Relaxed structures from a DFT study of one H2 molecule on free-standing graphene with a single C vacancy

They can include metastable forms, forms that only their symmetry keeps from distorting, and reference structures, such as a clean host or a free molecule. Many lattices were held, and may come from another functional. Learned potentials proposed many of the starting structures, and made any amorphous part.

A sheet (71 C and 2 H atoms, net moment 2 μB), relaxed in r2SCAN+rVV10:
73
Lattice="14.7365 0 0 -7.3683 12.7622 0 0 0 14" pbc="T T F"
C 4.912 0.016 5.395
C 7.357 0.001 5.398
C 2.458 0.054 5.392
C 0.15 1.281 5.397
C 4.944 1.432 5.394
C 7.384 1.421 5.398
C 9.835 1.406 5.402
C 12.301 1.376 5.404
C 2.528 1.461 5.389
C -1.138 1.984 5.4
C 1.275 2.104 5.391
C 6.165 2.138 5.397
C 8.615 2.126 5.4
C 11.081 2.104 5.402
C 3.728 2.154 5.392
C -1.18 3.455 5.399
C 1.246 3.527 5.394
C 8.615 3.548 5.4
C 11.074 3.526 5.401
C 3.711 3.568 5.394
C 6.162 3.559 5.397
C -2.423 4.203 5.401
C 0.013 4.215 5.397
C 2.469 4.248 5.395
C 4.933 4.272 5.396
C 7.387 4.267 5.399
C 9.845 4.252 5.401
C -2.449 5.643 5.4
C -0.006 5.646 5.398
C 2.453 5.662 5.397
C 4.921 5.686 5.398
C 7.379 5.689 5.4
C 9.831 5.677 5.401
C -3.682 6.384 5.401
C -1.232 6.363 5.399
C 1.216 6.361 5.397
C 3.678 6.373 5.398
C 6.147 6.4 5.4
C 8.603 6.402 5.401
C -3.706 7.822 5.4
C -1.248 7.789 5.399
C 1.204 7.781 5.398
C 3.662 7.785 5.399
C 6.134 7.816 5.402
C 8.589 7.829 5.402
C -2.475 8.516 5.399
C -0.024 8.496 5.398
C 2.428 8.49 5.399
C 4.885 8.492 5.401
C 7.361 8.547 5.403
C -4.941 8.565 5.401
C -2.483 9.937 5.398
C -0.029 9.917 5.398
C 2.417 9.905 5.4
C 4.86 9.898 5.404
C -4.967 10.014 5.4
C 7.341 9.966 5.404
C -1.252 10.637 5.398
C 1.197 10.622 5.399
C 3.64 10.611 5.403
C 6.082 10.613 5.406
C -3.713 10.669 5.398
C -6.221 10.786 5.401
C 1.203 12.043 5.4
C 3.633 12.024 5.404
C 5.997 11.971 5.409
C -3.692 12.08 5.395
C -1.24 12.057 5.397
C -6.185 12.254 5.397
C 2.428 12.749 5.402
C 4.863 12.725 5.406
H 1.463 0.677 8.301
H 1.892 1.199 8.611

A sheet (71 C and 2 H atoms, net moment 2 μB), relaxed in r2SCAN+rVV10:
73
Lattice="14.7365 0 0 -7.3683 12.7622 0 0 0 14" pbc="T T F"
H -6.935 12.493 6.146
C -6.053 11.992 6.514
C 2.465 1.414 6.725
C -4.887 12.743 6.667
C 1.236 2.14 6.846
C 3.682 2.124 6.797
C -6.126 10.629 6.818
C -3.664 12.046 6.831
C 4.923 0 6.884
C 4.918 1.418 6.852
C 6.141 2.128 6.922
C 3.685 3.549 6.85
C 6.141 3.547 6.934
C 1.234 3.565 6.897
C 2.461 4.265 6.872
C 4.912 4.256 6.899
C 2.457 5.679 6.913
C 4.912 5.675 6.929
C 3.685 6.385 6.924
C -4.9 9.919 6.929
C -3.674 10.631 6.898
C 7.368 0.002 6.994
C 7.368 1.419 6.993
C 0 1.557 6.998
C -0.001 4.261 6.994
C 7.368 4.257 6.993
C 0 5.679 6.994
C 7.368 5.675 6.994
C -1.228 6.385 7.034
C 1.227 6.385 6.953
C 6.14 6.386 6.971
C 8.595 6.386 7.018
C -3.682 7.8 7.033
C -1.227 7.801 7.015
C 1.226 7.801 6.972
C 3.681 7.8 6.955
C 6.138 7.803 6.994
C 8.598 7.803 6.997
C -4.908 8.507 7.007
C -2.454 8.508 7.01
C -0.001 8.509 6.994
C 2.452 8.508 6.978
C 4.907 8.507 6.983
C 7.368 8.52 6.996
C -2.449 9.923 6.961
C 0 9.926 6.994
C 2.448 9.923 7.028
C 7.368 9.934 6.998
C -1.225 10.635 6.969
C 1.224 10.635 7.019
C -1.224 12.053 6.952
C 1.223 12.053 7.036
C 9.813 0 7.104
C 9.818 1.418 7.136
C -1.236 2.14 7.147
C 8.595 2.128 7.064
C 8.595 3.547 7.052
C 11.05 3.548 7.138
C -1.234 3.565 7.093
C -2.462 4.265 7.117
C 9.824 4.256 7.087
C -2.458 5.679 7.074
C 9.824 5.675 7.058
C -3.686 6.385 7.063
C 4.899 9.919 7.064
C 3.673 10.631 7.094
C 11.053 2.124 7.192
C 6.124 10.629 7.177
C 3.663 12.046 7.16
C 12.271 1.414 7.267
C 4.886 12.743 7.327
C 6.051 11.992 7.484
H 6.932 12.493 7.854

A sheet (71 C and 2 H atoms, net moment 2 μB), relaxed in r2SCAN+rVV10:
73
Lattice="14.7365 0 0 -7.3683 12.7622 0 0 0 14" pbc="T T F"
C 4.92 0.022 5.3
C 7.365 0.006 5.301
C 2.467 0.059 5.297
C 0.158 1.287 5.297
C 4.953 1.438 5.299
C 7.392 1.426 5.3
C 9.843 1.411 5.299
C 12.308 1.382 5.298
C 2.536 1.466 5.299
C -1.131 1.99 5.298
C 1.283 2.109 5.299
C 6.173 2.144 5.3
C 8.623 2.132 5.299
C 11.089 2.109 5.299
C 3.737 2.159 5.3
C -1.172 3.461 5.299
C 1.254 3.532 5.301
C 11.081 3.531 5.299
C 3.72 3.573 5.301
C 6.17 3.564 5.3
C 8.623 3.554 5.299
C -2.415 4.209 5.299
C 0.021 4.22 5.301
C 2.477 4.253 5.301
C 4.941 4.277 5.3
C 7.396 4.272 5.299
C 9.853 4.257 5.299
C -2.44 5.649 5.3
C 0.003 5.651 5.301
C 2.461 5.667 5.302
C 4.929 5.692 5.301
C 7.387 5.694 5.299
C 9.839 5.683 5.299
C -3.674 6.389 5.299
C -1.224 6.368 5.301
C 1.224 6.367 5.302
C 3.686 6.379 5.302
C 6.156 6.405 5.3
C 8.612 6.408 5.299
C -3.698 7.827 5.299
C -1.24 7.794 5.301
C 1.213 7.786 5.303
C 3.67 7.79 5.302
C 6.142 7.822 5.3
C 8.597 7.834 5.299
C -2.467 8.521 5.3
C -0.015 8.501 5.302
C 2.437 8.495 5.303
C 4.894 8.498 5.301
C -4.932 8.57 5.299
C 7.369 8.553 5.299
C -2.474 9.942 5.3
C -0.02 9.922 5.302
C 2.425 9.91 5.302
C 4.869 9.904 5.3
C -4.958 10.019 5.298
C 7.349 9.972 5.298
C -1.244 10.642 5.301
C 1.205 10.628 5.302
C 3.648 10.617 5.301
C 6.091 10.618 5.298
C -3.704 10.674 5.299
C -6.212 10.791 5.297
C 1.212 12.048 5.301
C 3.641 12.029 5.3
C 6.004 11.977 5.295
C -3.683 12.085 5.299
C -1.231 12.063 5.3
C -6.174 12.257 5.294
C 4.87 12.731 5.297
C 2.436 12.755 5.3
H 7.302 12.741 7.984
H 7.302 12.559 8.706

A sheet (71 C and 2 H atoms, net moment 2 μB), relaxed in r2SCAN+rVV10:
73
Lattice="14.7365 0 0 -7.3683 12.7622 0 0 0 14" pbc="T T F"
C 4.925 0.021 5.403
C 7.37 0.006 5.401
C 2.471 0.059 5.403
C 0.164 1.287 5.399
C 4.958 1.437 5.403
C 7.397 1.425 5.401
C 9.848 1.411 5.398
C 12.314 1.381 5.395
C 2.541 1.466 5.404
C -1.125 1.989 5.398
C 1.288 2.109 5.402
C 6.178 2.143 5.402
C 8.628 2.131 5.399
C 11.095 2.109 5.398
C 3.742 2.159 5.404
C -1.167 3.46 5.401
C 1.259 3.532 5.403
C 11.087 3.531 5.4
C 3.725 3.573 5.403
C 6.175 3.564 5.401
C 8.628 3.553 5.4
C -2.409 4.208 5.401
C 0.027 4.22 5.402
C 2.482 4.253 5.403
C 4.946 4.277 5.402
C 7.401 4.272 5.4
C 9.858 4.257 5.4
C -2.435 5.649 5.401
C 0.008 5.651 5.402
C 2.466 5.667 5.402
C 4.934 5.691 5.4
C 7.393 5.694 5.4
C 9.845 5.682 5.4
C -3.669 6.389 5.401
C -1.219 6.368 5.402
C 1.229 6.366 5.402
C 3.691 6.378 5.401
C 6.161 6.405 5.399
C 8.617 6.407 5.4
C -3.693 7.827 5.401
C -1.235 7.794 5.402
C 1.218 7.786 5.401
C 3.675 7.79 5.399
C 6.147 7.821 5.397
C 8.602 7.834 5.4
C -2.462 8.521 5.402
C -0.01 8.501 5.401
C 2.442 8.495 5.399
C 4.899 8.497 5.397
C -4.927 8.57 5.401
C 7.374 8.552 5.398
C -2.47 9.941 5.402
C -0.015 9.922 5.401
C 2.43 9.91 5.397
C 4.874 9.903 5.393
C -4.954 10.019 5.401
C 7.354 9.971 5.395
C -1.239 10.642 5.402
C 1.21 10.627 5.399
C 3.653 10.616 5.394
C 6.096 10.617 5.389
C -3.7 10.674 5.402
C -6.208 10.791 5.398
C 1.217 12.048 5.399
C 3.646 12.029 5.393
C 6.01 11.976 5.383
C -3.679 12.085 5.403
C -1.227 12.062 5.402
C -6.172 12.259 5.399
C 4.876 12.73 5.389
C 2.441 12.754 5.397
H 0.05 0.07 8.331
H 6.824 12.49 8.617
